Relaxed structures from a DFT study of the gas-phase abstraction AlH(CH3)2 + CH3 → Al(CH3)2 + CH4

They can include metastable forms and fragments. Learned potentials proposed many of the starting structures.

A free molecule (1 Al, 2 C and 6 H atoms, doublet), relaxed in ωB97X-D3(BJ):
9
pbc="F F F"
Al -0.72 -0.576 -0.554
C 1.039 -0.122 -1.308
H 1.836 -0.484 -0.634
H 1.229 -0.529 -2.312
H 1.14 0.978 -1.36
C -1.097 0.075 1.264
H -0.343 -0.335 1.962
H -0.99 1.175 1.292
H -2.094 -0.183 1.65

A free molecule (1 C and 4 H atoms, singlet), relaxed in ωB97X-D3(BJ):
5
pbc="F F F"
C 0 0 0
H 0.98 0.473 -0.159
H -0.686 0.725 0.462
H 0.116 -0.87 0.663
H -0.41 -0.328 -0.966

The reactants' complex (1 Al, 3 C and 10 H atoms, doublet), relaxed in ωB97X-D3(BJ):
14
pbc="F F F"
Al -0.628 0.158 -0.432
C -1.198 0.539 1.407
H -1.887 1.404 1.412
H -1.743 -0.301 1.869
H -0.355 0.804 2.068
C 0.804 1.216 -1.256
H 1.612 1.464 -0.547
H 1.258 0.717 -2.128
H 0.397 2.178 -1.619
H -1.597 -0.696 -1.378
C 0.784 -1.803 0.131
H 1.1 -2.026 -0.892
H 1.465 -1.252 0.786
H -0.013 -2.402 0.579
